Relaxed structures: amorphous SiO2/HfO2 with an oxide layer of 50% Li and 50% Ra

Each slab has the added oxide between SiO2 below and HfO2 above. Learned potentials melted, quenched and relaxed it. DFT then relaxed only its middle, for up to 12 steps.

A slab (Hf24Li4O102Ra4Si24), relaxed in r2SCAN:
158
Lattice="10.5 0 0 0 10.5 0 0 0 30" pbc="T T F"
O 4.485 0.013 5.39
O 4.401 7.62 5.453
O 4.502 2.638 5.937
O 2.312 8.982 6.03
Si 3.951 9.093 5.989
O 3.802 5.15 6.132
Si 5.057 1.201 6.387
O 6.688 1.162 6.552
Si 4.222 6.594 6.734
O 2.048 3.235 6.764
Si 3.596 3.694 6.781
O 0.42 6.954 7.167
Si 1.615 8.083 7.239
O 8.996 0.065 7.439
O 10.227 4.294 7.39
O 5.656 6.439 7.476
O 4.698 9.013 7.453
O 2.917 7.122 7.648
O 8.428 6.353 7.665
Si 7.608 0.792 7.868
O 4.47 0.941 7.904
Si 0.862 3.185 7.865
Si 9.959 5.845 7.906
O 0.477 1.61 8.048
O 0.916 9.347 8.04
Si 10.395 0.1 8.301
O 4.059 3.789 8.328
Si 6.963 6.134 8.368
Si 5.059 10.08 8.601
O 8.03 2.126 8.74
O 6.933 4.547 8.659
O 6.671 10.283 8.767
O 1.39 3.783 9.291
Si 7.159 3.196 9.541
O 10.212 5.786 9.508
O 6.5 7.17 9.588
O 5.721 2.473 9.752
Si 4.551 3.603 9.859
O 10.087 10.236 9.9
O 4.718 9.417 10.021
Si 0.732 4.835 10.357
Si 5.356 7.935 10.482
O 3.338 3.098 10.716
O 5.312 4.778 10.773
O 3.933 7.259 10.828
O 1.252 8.268 10.867
O 7.663 3.619 11.015
O 1.871 5.765 11.006
Si 10.321 9.107 11.117
O 8.989 8.08 11.199
O 10.428 4.038 11.524
Si 2.387 7.223 11.489
Si 6.633 4.642 11.784
O 6.269 8.319 11.793
O 2.186 1.208 12.011
O 7.442 6.024 11.951
Si 7.74 7.604 12.123
Si 2.884 2.61 12.178
Li 0.396 1.003 12.278
O 10.385 9.801 12.536
O 2.047 3.794 12.89
Ra 3.982 10.108 12.907
O 4.232 2.428 13.08
Si 0.438 3.736 13.059
O 2.668 7.486 13.051
O 6.155 4.099 13.202
O 0.052 2.278 13.658
O 8.024 7.937 13.701
Li 4.207 6.33 13.829
O 10.412 4.906 14.047
Si 4.968 3.458 14.142
O 4.103 4.706 14.722
Ra 0.167 8.384 14.748
O 5.793 6.924 14.894
Si 6.905 8.127 14.943
O 6.267 9.586 14.867
O 2.149 0.024 14.971
O 7.996 4.885 15.163
Hf 0.994 1.531 15.408
O 5.438 2.55 15.355
Si 9.569 4.763 15.457
O 2.433 2.834 15.593
O 9.962 3.339 16.202
Ra 3.981 8.774 16.246
O 10.049 0.245 16.304
Ra 7.491 1.306 16.326
Li 4.05 1.685 16.255
O 10.008 6.021 16.376
O 7.612 7.684 16.378
Hf 6.78 5.727 16.539
Hf 3.323 4.333 16.679
O 4.971 5.442 17.321
O 7.322 3.866 17.495
O 1.564 4.839 17.483
O 1.148 1.68 17.64
O 2.316 7.305 17.589
O 10.005 8.344 17.707
O 4.455 0.311 17.845
O 3.752 2.824 17.808
Hf 0.283 3.448 18.148
Hf 0.563 6.631 18.074
O 7.071 9.772 18.054
O 2.03 9.801 18.151
Hf 0.139 10.312 18.212
Li 5.442 3.079 18.559
O 7.268 6.243 18.589
O 4.711 8.008 18.684
Hf 8.106 8.251 18.7
Hf 2.921 1.218 18.813
Hf 7.91 4.244 19.247
O 9.895 5.235 19.242
O 9.286 2.651 19.356
Hf 2.841 8.316 19.381
O 6.151 1.592 19.538
Hf 5.721 10.145 19.495
O 3.592 5.175 19.64
Hf 5.221 6.211 19.643
O 9.294 9.825 19.637
O 1.354 3.351 19.807
O 1.017 7.551 19.931
O 6.142 4.126 20.018
O 1.128 0.698 20.125
O 6.712 8.432 20.28
O 3.611 10.131 20.287
O 3.666 2.205 20.415
O 8.995 7.432 20.591
O 3.628 7.474 21.046
Hf 0.091 2.283 21.128
Hf 2.822 4.073 21.115
Hf 5.481 2.273 21.388
Hf 10.237 5.919 21.42
O 6.043 6.154 21.492
Hf 10.036 9.223 21.475
O 6.245 0.223 21.603
O 1.7 5.593 21.748
Hf 2.604 0.502 21.983
O 9.793 3.927 22.029
O 9.752 0.759 22.125
Hf 7.466 7.546 22.064
O 1.851 2.431 22.155
O 7.273 2.634 22.321
O 4.485 4.054 22.257
O 1.318 9.557 22.286
O 0.232 7.468 22.534
Hf 2.323 7.626 22.538
O 8.408 9.225 22.681
O 4.32 1.245 22.807
O 8.529 5.968 22.77
Hf 8.041 0.883 23.241
O 3.44 9.359 23.238
Hf 5.359 9.81 23.22
Hf 5.127 5.768 23.28
O 5.925 7.838 23.39
Hf 8.166 4.01 23.455
O 3.373 6.499 23.782
O 6.512 4.769 24.254
O 6.599 0.191 24.41
O 8.764 2.355 24.36

A slab (Hf24Li4O102Ra4Si24), relaxed in r2SCAN:
158
Lattice="10.5 0 0 0 10.5 0 0 0 29" pbc="T T F"
O 0.985 2.749 5.328
O 1.237 5.369 5.455
O 4.037 5.784 5.526
O 2.121 0.061 5.702
O 10.129 0.573 5.703
O 2.299 7.861 5.68
O 9.185 4.072 5.911
Si 1.067 1.28 6.037
Si 0.334 4.105 6.025
O 6.572 4.59 6.014
Si 2.515 6.272 6.003
O 8.583 8.67 6.007
O 7.373 2.01 6.09
O 6.233 7.219 6.074
Si 5.492 5.781 6.34
Si 7.741 3.559 6.542
O 6.373 9.893 6.547
Si 1.964 9.177 6.577
Si 9.562 9.841 6.615
Si 7.108 8.425 6.706
Si 7.122 0.737 7.105
O 0.416 9.106 7.127
O 8.574 0.166 7.632
O 1.441 1.63 7.606
O 0.587 4.054 7.626
O 2.531 6.176 7.62
O 5.068 5.57 7.9
O 2.905 9.26 7.903
O 7.752 3.458 8.197
O 3.155 3.699 8.171
Si 1.657 3.068 8.342
O 7.347 8.009 8.266
O 6.284 1.317 8.362
Si 3.575 5.255 8.455
Si 7.095 2.403 9.316
Li 9.482 3.544 9.361
Li 5.327 10.2 9.486
Si 2.911 9.293 9.572
O 1.11 3.226 9.846
Li 1.808 6.69 9.772
Si 7.802 8.344 9.789
O 9.399 8.556 9.793
O 3.316 5.651 9.933
O 4.272 8.573 9.903
O 1.457 8.671 10.046
O 8.412 1.867 10.119
O 5.853 2.936 10.114
O 6.986 9.678 10.287
O 2.985 0.213 10.443
Li 4.395 6.861 10.632
O 7.45 7.246 10.869
Si 0.049 9.023 10.852
O 9.59 4.296 10.998
O 5.959 5.25 10.976
O 10.273 0.108 11.122
Si 0.684 4.234 11.14
O 1.035 5.865 11.197
O 5.303 0.605 11.523
Si 5.713 3.744 11.525
Si 9.151 1.256 11.559
Si 6.646 10.236 11.818
Si 3.72 0.316 11.932
Si 6.569 6.397 11.935
O 4.228 3.611 12.084
O 0.06 8.096 12.185
O 7.964 0.452 12.3
O 1.568 3.577 12.3
O 5.144 7.134 12.329
O 6.877 3.294 12.503
O 9.637 2.333 12.584
Si 0.644 6.591 12.66
O 3.082 1.474 12.847
O 3.756 9.424 12.787
Si 2.963 3.134 12.989
O 6.37 9.187 12.982
Hf 8.654 4.128 13.137
O 7.41 5.881 13.153
Si 4.948 8.404 13.344
O 10.096 5.597 13.366
O 1.872 6.681 13.671
O 3.009 3.787 14.435
O 4.98 8.025 14.848
O 8.35 3.868 15.011
Hf 1.706 5.353 15.302
Ra 8.364 8.665 15.393
Ra 5.594 4.829 15.658
O 0.571 3.873 15.984
O 7.699 0.493 16.153
O 0.105 6.364 16.241
O 3.148 5.903 16.45
O 7.803 6.207 16.474
Hf 9.295 4.629 16.59
Ra 4.051 9.519 16.716
O 6.287 3.06 17.476
Hf 7.561 1.508 17.731
O 9.095 3.003 17.889
O 6.243 8.71 17.871
O 2.045 8.006 18.042
O 9.187 8.243 18.073
O 5.504 6.109 18.171
Hf 0.344 6.866 18.232
Hf 7.241 6.967 18.269
Ra 1.816 2.453 18.372
Hf 3.436 5.94 18.527
O 5.712 0.913 18.567
O 1.449 5.281 18.605
O 3.941 4.062 18.679
O 9.079 5.517 18.671
O 7.924 0.045 19.256
Hf 5.351 2.834 19.357
O 3.954 9.693 19.378
O 0.586 10.111 19.406
Hf 5.968 9.678 19.639
Hf 9.106 3.763 19.837
Hf 9.341 9.266 19.837
Hf 2.205 8.934 19.876
O 7.371 2.758 20.042
O 3.843 1.913 20.143
O 0.124 2.633 20.133
O 3.53 7.202 20.095
O 0.336 7.63 20.14
O 7.385 7.964 20.111
O 2.078 0.446 21.7
O 5.587 0.45 21.698
O 9.088 0.449 21.693
O 2.076 5.698 21.701
O 5.585 5.703 21.698
O 9.083 5.703 21.704
O 2.081 2.971 21.9
O 5.584 2.974 21.89
O 9.082 2.977 21.891
O 2.091 8.223 21.896
O 5.59 8.226 21.888
O 9.093 8.224 21.896
Hf 0.33 1.856 22.183
Hf 3.833 1.859 22.185
Hf 7.335 1.859 22.179
Hf 0.34 7.107 22.19
Hf 3.84 7.11 22.183
Hf 7.34 7.11 22.184
Hf 2.082 4.442 23.285
Hf 5.585 4.444 23.279
Hf 9.082 4.443 23.285
Hf 2.091 9.692 23.285
Hf 5.593 9.692 23.28
Hf 9.093 9.695 23.281
O 7.344 0.483 23.648
O 0.334 0.481 23.654
O 3.836 0.483 23.653
O 0.328 3.29 23.712
O 3.836 3.294 23.71
O 7.332 3.293 23.707
O 0.334 5.731 23.662
O 3.832 5.734 23.651
O 7.331 5.735 23.657
O 0.344 8.539 23.717
O 3.846 8.542 23.712
O 7.339 8.543 23.709

A slab (Hf24Li4O102Ra4Si24), relaxed in r2SCAN:
158
Lattice="10.5 0 0 0 10.5 0 0 0 29" pbc="T T F"
O 5.09 1.649 5.382
O 2.459 2.173 5.398
O 3.092 10.142 5.365
O 7.808 2.2 5.647
O 2.63 7.328 5.672
Si 3.602 1.123 5.868
O 6.095 4.151 5.909
O 10.441 2.784 5.962
O 9.418 0.23 6.126
Si 6.279 2.517 6.099
O 2.141 4.635 6.056
O 0.182 6.115 6.118
Si 3.26 8.761 6.215
Si 1.507 3.139 6.295
Si 9.194 1.832 6.424
Si 1.749 6.162 6.448
O 4.846 8.746 6.439
O 8.343 5.433 6.555
O 9.32 8.074 6.682
Si 6.777 5.261 6.899
O 6.265 6.781 6.854
O 7.219 9.412 6.977
Si 9.443 6.507 7.054
Si 8.832 9.543 7.078
Si 6.088 8.315 7.345
O 3.617 1.126 7.498
O 6.202 2.205 7.698
O 2.619 8.9 7.693
O 1.699 2.822 7.889
O 8.988 1.961 8.049
O 1.749 6.509 8.055
O 6.53 4.688 8.399
Si 3.077 2.262 8.525
O 4.138 3.494 8.626
O 9.324 9.931 8.577
O 9.465 6.393 8.685
Si 5.746 3.326 8.776
Si 2.61 7.685 8.767
O 5.972 8.357 8.977
O 3.969 6.852 9.081
Si 9.388 0.907 9.203
O 0.334 1.115 9.879
O 3.081 1.419 9.863
Li 3.289 5.119 9.926
O 1.351 7.812 9.887
Si 10.472 6.802 10.027
Si 4.857 7.964 10.034
O 8.255 0.998 10.319
O 6.019 2.817 10.288
O 3.794 9.212 10.344
O 0.435 5.399 10.699
Si 3.452 0.27 10.947
O 9.447 7.607 11.006
O 5.523 7.183 11.231
Si 0.825 1.487 11.389
O 1.304 3.002 11.447
O 4.839 0.762 11.595
O 2.851 5.109 11.697
O 2.031 0.387 11.796
Si 5.768 2.134 11.785
Si 8.461 0.779 11.9
Si 1.318 4.612 11.897
O 9.956 1.358 12.317
O 8.462 9.733 12.279
Si 8.968 8.186 12.446
O 7.195 1.607 12.483
Li 4.488 4.829 12.582
O 5.067 3.128 12.767
Si 5.934 7.458 12.799
O 7.547 7.508 12.94
O 5.112 8.828 13.173
O 0.833 4.78 13.398
O 5.341 6.24 13.631
O 10.102 8.038 13.56
Li 2.443 5.818 13.697
O 2.691 7.672 13.892
Si 3.894 8.682 14.296
Hf 1.055 8.962 14.692
O 3.07 10.012 14.726
O 10.348 10.391 14.976
Ra 9.744 2.277 15.209
Ra 4.298 2.366 15.222
O 3.363 4.971 15.32
O 4.726 8.18 15.62
Hf 4.861 6.105 15.66
O 6.381 4.862 15.82
O 1.986 2.11 16.305
O 7.663 1.032 16.387
O 0.814 8.043 16.393
Ra 8.317 8.912 16.364
Li 4.239 9.744 16.614
Ra 1.104 5.22 16.683
O 5.253 6.354 17.695
Hf 6.774 4.91 17.762
O 8.277 6.225 17.841
O 2.861 10.112 17.845
O 5.532 10.471 17.828
O 0.216 2.969 17.92
O 5.421 3.132 17.871
O 0.175 10.24 17.925
Hf 1.529 1.334 18.009
Hf 6.86 1.542 18.067
O 2.606 6.815 18.076
O 8.013 3.356 18.15
Hf 1.674 8.563 18.31
O 3.058 1.699 19.303
O 8.473 8.483 19.328
O 8.357 1.159 19.371
Hf 4.216 6.82 19.403
Hf 9.54 3.035 19.458
Hf 4.458 10.129 19.483
Hf 4.335 3.104 19.573
Hf 9.603 10.085 19.618
O 3.631 4.916 19.703
O 9.866 5.042 19.776
Hf 8.435 6.515 19.807
O 3.17 8.555 19.772
O 6.63 5.332 19.885
O 0.401 1.459 20
O 5.668 1.495 20.019
O 5.636 8.495 19.975
O 0.556 8.599 19.99
O 4.57 3.263 21.636
O 9.82 3.269 21.622
O 4.571 6.76 21.635
O 9.822 6.771 21.624
O 4.574 10.269 21.634
O 9.825 10.274 21.622
O 1.85 3.272 21.82
O 7.097 3.264 21.835
O 1.852 6.771 21.82
O 7.1 6.766 21.83
O 1.854 10.268 21.818
O 7.103 10.266 21.827
Hf 0.737 1.52 22.101
Hf 5.986 1.514 22.122
Hf 0.736 5.021 22.104
Hf 5.986 5.015 22.122
Hf 0.737 8.521 22.104
Hf 5.989 8.516 22.117
Hf 3.319 3.268 23.216
Hf 8.578 3.265 23.214
Hf 3.319 6.767 23.216
Hf 8.576 6.767 23.214
Hf 3.32 10.267 23.214
Hf 8.578 10.267 23.213
O 2.173 1.519 23.631
O 4.616 1.514 23.594
O 7.43 1.514 23.647
O 9.873 1.52 23.579
O 2.173 5.021 23.635
O 4.617 5.012 23.595
O 7.431 5.018 23.644
O 9.872 5.018 23.58
O 2.172 8.519 23.638
O 4.615 8.516 23.585
O 7.43 8.518 23.644
O 9.871 8.522 23.578

A slab (Hf24Li4O102Ra4Si24), relaxed in r2SCAN:
158
Lattice="10.5 0 0 0 10.5 0 0 0 29" pbc="T T F"
O 4.387 8.602 5.357
O 2.157 7.042 5.497
O 7.006 9.18 5.522
O 1.742 9.541 5.575
O 4.971 0.527 5.768
O 9.665 8.575 5.785
Si 2.89 8.423 5.933
Si 5.517 9.542 6.074
O 5.868 2.868 6.212
O 2.182 4.626 6.237
O 10.315 5.756 6.177
O 10.125 0.453 6.305
O 7.888 6.806 6.281
O 8.047 4.34 6.381
Si 8.16 8.385 6.356
Si 0.329 9.527 6.395
O 3.144 2.26 6.52
Si 1.388 6 6.474
Si 4.702 1.822 6.679
O 0.4 2.81 6.696
Si 8.85 5.644 6.846
Si 1.938 3.24 7
Si 7.188 3.207 7.104
Si 9.874 1.693 7.277
O 8.286 2.009 7.259
O 3.113 8.473 7.55
O 5.635 9.435 7.687
O 0.643 9.047 7.933
O 1.496 6.551 8.006
O 8.072 8.752 7.95
O 4.987 1.571 8.271
O 8.966 5.626 8.469
Si 1.843 8.073 8.474
O 1.97 3.516 8.585
O 6.578 3.609 8.573
O 10.328 1.296 8.761
Si 6.776 9.222 8.814
Si 5.48 2.719 9.34
O 7.328 0.149 9.399
O 4.288 3.673 9.862
Si 2.674 3.774 9.986
Si 9.052 5.479 10.038
O 1.967 7.879 10.097
O 6.117 8.536 10.133
Li 10.437 0.554 10.283
O 10.328 6.419 10.379
O 2.327 5.249 10.597
O 7.64 6.026 10.637
O 6.218 2.143 10.685
O 9.321 4.011 10.653
Si 7.342 0.951 10.781
Si 1.359 6.527 10.828
O 2.225 2.646 11.038
O 8.824 1.49 11.168
Si 6.107 9.005 11.707
Si 9.193 2.949 11.879
O 6.851 10.433 11.939
O 1.219 0.547 12.204
Si 7.428 6.367 12.206
Si 1.617 2.131 12.434
O 4.657 9.104 12.373
O 1.196 6.598 12.478
O 7.024 7.93 12.48
O 0.153 2.838 12.629
O 10.455 8.822 12.566
Li 6.455 3.692 12.696
O 8.984 6.39 12.754
O 8.127 3.191 13.013
O 6.368 5.501 13.01
Si 10.3 7.278 13.102
Si 1.02 9.842 13.293
O 2.606 2.401 13.649
O 2.445 9.152 13.622
Si 4.063 9.322 13.918
Ra 3.466 5.601 14.151
O 4.453 0.291 14.518
O 10.216 7.352 14.68
O 0.422 10.376 14.704
O 4.602 8.104 14.831
Li 6.225 0.215 15.162
Ra 9.378 2.206 15.352
Ra 7.278 7.172 15.377
Hf 3.207 1.89 15.594
O 4.529 3.497 15.743
O 1.573 5.129 15.902
O 1.453 2.578 16.117
O 7.648 10.122 16.084
Hf 0.294 6.475 16.409
O 2.705 0.139 16.535
O 8.992 5.296 16.467
O 1.706 7.976 16.497
Hf 0.98 9.795 16.578
O 10.024 0.38 17.481
O 9.83 8.149 17.521
O 3.361 2.476 17.745
O 6.817 2.81 17.726
Hf 4.923 3.948 17.733
Hf 1.657 3.953 17.675
Ra 4.076 8.621 17.664
O 6.796 8.186 17.791
Hf 8.345 9.581 17.825
O 10.062 3.119 17.877
O 6.378 5.417 18.004
Hf 8.318 4.36 18.142
O 3.378 5.116 18.108
O 0.594 5.716 18.322
O 1.489 0.576 19.128
O 4.962 0.586 19.1
O 8.244 0.599 19.17
Hf 10.21 1.615 19.204
Hf 6.607 1.727 19.45
O 8.565 5.855 19.391
Hf 6.803 6.994 19.376
Hf 10.255 7.217 19.408
Hf 3.165 1.499 19.514
O 1.526 3.063 19.66
O 4.988 3.151 19.718
O 8.467 8.391 19.747
O 8.398 3.052 19.797
O 4.961 7.522 19.821
O 1.386 8.193 19.756
Li 3.408 6.217 19.899
O 3.211 10.109 21.35
O 10.212 10.114 21.349
O 3.204 4.864 21.355
O 6.706 4.86 21.354
O 10.204 4.863 21.353
O 6.706 10.113 21.352
O 3.208 2.336 21.54
O 6.703 2.335 21.545
O 10.205 2.338 21.547
O 6.71 7.582 21.542
O 10.202 7.586 21.548
O 3.205 7.584 21.55
Hf 1.456 3.453 21.833
Hf 4.954 3.455 21.835
Hf 8.454 3.453 21.835
Hf 1.455 8.7 21.833
Hf 4.958 8.701 21.834
Hf 8.455 8.703 21.833
Hf 3.208 0.865 22.931
Hf 6.704 0.867 22.936
Hf 10.207 0.865 22.933
Hf 3.202 6.114 22.94
Hf 6.706 6.117 22.937
Hf 10.2 6.115 22.938
O 1.453 4.819 23.309
O 4.952 4.823 23.31
O 8.453 4.823 23.309
O 1.46 10.069 23.304
O 4.959 10.072 23.306
O 8.459 10.076 23.301
O 1.459 2.011 23.357
O 4.953 2.016 23.363
O 8.453 2.015 23.362
O 1.449 7.261 23.363
O 4.958 7.264 23.361
O 8.451 7.267 23.368

A slab (Hf24Li4O102Ra4Si24), relaxed in r2SCAN:
158
Lattice="10.5 0 0 0 10.5 0 0 0 29" pbc="T T F"
O 1.002 2.716 5.417
O 2.278 7.878 5.438
O 2.104 0.169 5.479
O 9.487 4.816 5.534
O 1.642 5.239 5.545
O 3.65 2.209 5.682
O 10.461 9.365 5.741
Si 2.14 1.703 6.031
Si 0.465 4.179 5.959
Si 1.547 9.244 6.02
O 4.192 6.049 6.124
Si 2.596 6.413 6.143
O 9.032 7.354 6.125
O 7.857 9.764 6.087
O 6.905 5.936 6.182
O 5.622 3.816 6.281
Si 8.516 5.862 6.395
O 6.033 1.217 6.454
Si 4.952 2.414 6.629
Si 9.152 8.893 6.553
Si 5.515 5.344 6.796
Si 6.982 0.121 7.156
O 0.287 3.91 7.549
O 1.738 9.137 7.624
O 2.01 1.713 7.668
O 2.138 6.531 7.698
O 8.753 5.523 7.959
O 6.092 9.52 7.986
O 8.085 0.843 8.139
O 4.447 2.524 8.18
O 9.304 9.105 8.188
O 5.449 5.414 8.432
O 3.814 0.083 8.547
Si 2.284 7.912 8.521
Si 9.769 4.477 8.649
Si 3.244 1.565 8.71
O 3.886 8.082 8.769
Si 4.805 9.402 8.957
Si 8.904 10.355 9.148
O 9.056 3.316 9.468
O 0.241 5.348 9.617
O 1.315 7.813 9.843
O 10.151 0.529 10.016
Si 5.889 5.186 9.971
O 2.716 1.9 10.175
O 6.644 3.756 10.27
Si 0.365 6.645 10.537
O 5.122 9.479 10.538
O 8.035 10.154 10.534
O 6.874 6.357 10.554
Si 8.155 3.461 10.813
O 4.486 5.219 10.777
O 9.379 7.22 10.819
Li 0.885 9.688 11.092
Si 9.121 0.598 11.402
O 8.412 2.073 11.627
Si 2.577 2.557 11.631
Si 8.189 6.38 11.584
O 1.484 3.734 11.723
O 8.634 4.766 11.668
Si 4.356 9.201 11.944
O 2.654 9.451 11.883
O 1.013 6.312 11.969
O 4.023 3.048 12.171
Si 4.428 4.634 12.307
Li 6.001 6.739 12.594
O 9.867 10.46 12.623
O 2.101 1.434 12.698
O 4.711 7.908 12.738
Si 1.478 4.994 12.798
O 4.475 0.048 12.938
O 7.795 6.959 12.998
Si 2.828 0.055 13.149
O 5.756 4.918 13.082
O 3.109 5.259 13.055
O 0.857 4.759 14.216
Li 0.218 9.864 14.293
O 2.287 10.123 14.564
Ra 7.171 9.798 14.849
Ra 3.059 7.266 15.031
Ra 7.395 5.098 15.117
Ra 2.972 3.169 15.289
O 9.816 8.887 15.541
O 5.109 1.529 15.648
Li 3.919 10.461 15.758
O 4.668 5.046 15.928
O 4.928 8.903 15.907
O 9.051 6.697 17.312
O 9.054 0.348 17.372
Hf 10.265 8.702 17.365
Hf 5.391 1.698 17.531
O 9.204 3.487 17.472
O 1.204 3.552 17.495
O 6.499 3.567 17.49
O 1.102 6.992 17.47
O 6.499 10.377 17.544
O 6.368 6.923 17.573
O 3.844 7.022 17.577
O 1.049 10.451 17.551
Hf 5.037 5.244 17.832
O 3.91 0.281 17.899
Hf 10.315 5.244 17.903
Hf 5.106 8.709 17.863
Hf 10.327 1.754 17.965
O 3.946 3.094 17.988
O 8.895 8.722 18.909
Hf 7.77 6.962 19.017
Hf 7.829 10.491 19.04
Hf 7.765 3.505 19.078
Hf 2.422 3.616 19.119
Hf 2.461 7.04 19.056
Hf 2.354 10.315 19.09
O 3.584 5.269 19.293
O 3.628 8.723 19.33
O 8.957 5.225 19.373
O 1.392 1.739 19.487
O 6.471 1.74 19.473
O 9.062 1.777 19.468
O 6.429 5.19 19.538
O 1.097 5.256 19.52
O 1.121 8.694 19.532
O 6.458 8.71 19.544
O 2.337 3.48 21.212
O 7.584 3.485 21.196
O 2.334 6.975 21.205
O 7.582 6.977 21.2
O 2.334 10.482 21.205
O 7.581 10.478 21.193
O 5.059 3.474 21.402
O 10.31 3.477 21.399
O 5.058 6.971 21.399
O 10.309 6.979 21.393
O 5.054 10.471 21.393
O 10.309 10.481 21.395
Hf 0.927 1.729 21.694
Hf 6.17 1.722 21.677
Hf 0.928 5.228 21.69
Hf 6.176 5.224 21.687
Hf 0.925 8.728 21.685
Hf 6.171 8.723 21.682
Hf 3.593 3.471 22.795
Hf 8.837 3.477 22.782
Hf 3.59 6.969 22.791
Hf 8.84 6.978 22.782
Hf 3.59 10.47 22.79
Hf 8.837 10.477 22.779
O 7.545 1.73 23.145
O 2.298 1.722 23.169
O 4.741 1.717 23.212
O 9.985 1.726 23.215
O 2.298 5.229 23.167
O 4.741 5.219 23.218
O 7.547 5.229 23.161
O 9.987 5.229 23.208
O 2.298 8.727 23.156
O 4.741 8.72 23.215
O 7.546 8.733 23.151
O 9.987 8.728 23.208

A slab (Hf24Li4O102Ra4Si24), relaxed in r2SCAN:
158
Lattice="10.5 0 0 0 10.5 0 0 0 29" pbc="T T F"
O 3.56 4.599 5.302
O 1.228 3.155 5.505
O 5.62 2.829 5.629
O 6.222 5.467 5.557
O 1.014 5.761 5.655
O 0.452 0.403 5.9
Si 5.069 4.354 5.949
O 6.392 0.08 6.013
Si 2.032 4.522 5.954
O 8.871 6.285 5.97
O 6.923 8.059 6.078
O 0.21 8.219 6.16
Si 7.275 6.494 6.311
Si 0.953 1.858 6.466
Si 10.4 6.647 6.457
Si 6.131 1.59 6.581
Si 10.399 9.663 6.833
Si 7.186 9.444 6.892
O 8.786 9.761 7.003
O 2.431 1.623 7.076
O 7.603 1.926 7.14
O 10.278 2.245 7.52
O 4.848 4.446 7.556
O 2.263 4.556 7.566
O 5.017 1.381 7.734
O 8.531 4.134 7.896
O 7.056 6.276 7.903
Si 8.781 2.547 8.028
O 0.083 6.417 8.067
Si 3.51 1.493 8.268
O 0.661 9.747 8.278
O 6.623 9.384 8.428
Si 3.548 4.322 8.525
Si 7.683 5.137 8.834
O 3.064 0.186 9.077
O 3.448 2.837 9.172
Si 1.237 6.393 9.163
O 2.138 7.612 9.303
Si 1.533 10.388 9.467
O 8.817 2.11 9.592
O 0.891 1.356 9.727
O 6.558 4.275 9.664
O 3.461 5.329 9.763
Si 6.39 8.778 9.884
O 0.833 5.12 10.023
O 8.557 5.824 10.045
O 5.093 8.248 10.417
Si 10.081 1.769 10.554
Li 3.275 8.151 10.769
O 7.706 8.887 10.764
O 1.442 9.619 10.878
Si 6.217 3.946 11.257
O 9.67 0.502 11.476
O 0.061 2.997 11.47
Si 0.743 4.465 11.506
Si 3.501 5.38 11.455
O 5.832 2.439 11.558
O 4.997 4.881 11.741
Si 8.581 5.559 11.666
O 2.274 4.308 12.002
O 7.621 4.327 12.025
O 3.093 6.771 12.02
Si 0.287 9.864 11.994
O 9.951 8.489 12.061
O 10.103 5.365 12.234
Si 8.335 8.4 12.23
O 7.982 6.842 12.441
O 3.714 1.155 12.815
Li 8.152 0.739 13.042
Si 5.148 1.845 13.029
Li 2.334 2.317 12.997
O 0.92 10.454 13.302
O 6.338 0.865 13.54
O 7.886 9.262 13.456
Li 3.405 6.996 13.845
O 4.879 3.067 14.116
O 9.34 1.09 14.535
Si 0.424 0.756 14.671
O 1.346 2.072 14.812
O 4.613 6.14 14.908
Hf 6.642 9.817 15.061
O 4.763 9.258 15.201
O 7.11 3.828 15.391
O 9.832 3.738 15.597
Ra 8.631 6.177 15.648
Hf 5.128 4.319 15.722
O 0.844 10.223 15.821
Ra 3.735 1.161 15.918
Hf 8.296 2.372 15.878
O 6.914 0.801 16.249
O 6.882 8.231 16.222
O 2.824 4.187 16.264
Hf 4.87 7.517 16.354
Hf 1.05 3.374 16.588
O 2.79 7.716 16.641
O 6.063 5.751 16.902
O 5.285 2.998 17.35
O 10.321 7.895 17.28
Hf 1.431 9.057 17.254
O 9.211 1.996 17.582
O 1.859 1.957 17.737
O 0.289 4.354 18.249
O 8.594 6.209 18.235
O 3.006 10.045 18.171
O 4.928 7.468 18.434
Ra 2.571 5.768 18.687
Hf 6.395 6.069 18.841
O 8.34 9.763 18.801
Hf 9.332 8.053 19.034
O 0.521 9.874 18.988
Hf 9.174 0.97 19.236
Ra 5.739 9.861 19.175
Hf 2.132 0.907 19.302
Hf 5.701 3.072 19.337
O 7.452 4.305 19.381
O 4.879 4.854 19.419
Hf 9.419 4.928 19.509
O 4.028 1.778 19.84
O 7.359 1.713 19.858
O 0.147 6.688 19.909
O 0.385 1.812 19.969
O 7.466 7.418 19.959
O 2.196 3.322 21.529
O 5.699 3.326 21.526
O 9.19 3.329 21.531
O 2.212 8.572 21.523
O 5.706 8.575 21.523
O 9.198 8.576 21.529
O 2.201 0.796 21.718
O 5.705 0.8 21.717
O 9.203 0.799 21.721
O 2.205 6.045 21.722
O 5.705 6.047 21.725
O 9.204 6.05 21.732
Hf 0.452 1.912 22.012
Hf 3.953 1.914 22.007
Hf 7.453 1.918 22.01
Hf 0.457 7.16 22.012
Hf 3.956 7.163 22.009
Hf 7.453 7.166 22.015
Hf 2.202 4.576 23.115
Hf 5.701 4.576 23.115
Hf 9.2 4.577 23.119
Hf 2.207 9.825 23.107
Hf 5.706 9.828 23.107
Hf 9.204 9.829 23.112
O 0.454 0.472 23.538
O 3.954 0.475 23.532
O 7.456 0.478 23.535
O 0.446 3.28 23.485
O 3.952 3.283 23.482
O 7.446 3.284 23.487
O 0.456 5.722 23.544
O 3.951 5.726 23.54
O 7.451 5.727 23.544
O 0.462 8.531 23.479
O 3.96 8.533 23.48
O 7.45 8.535 23.487
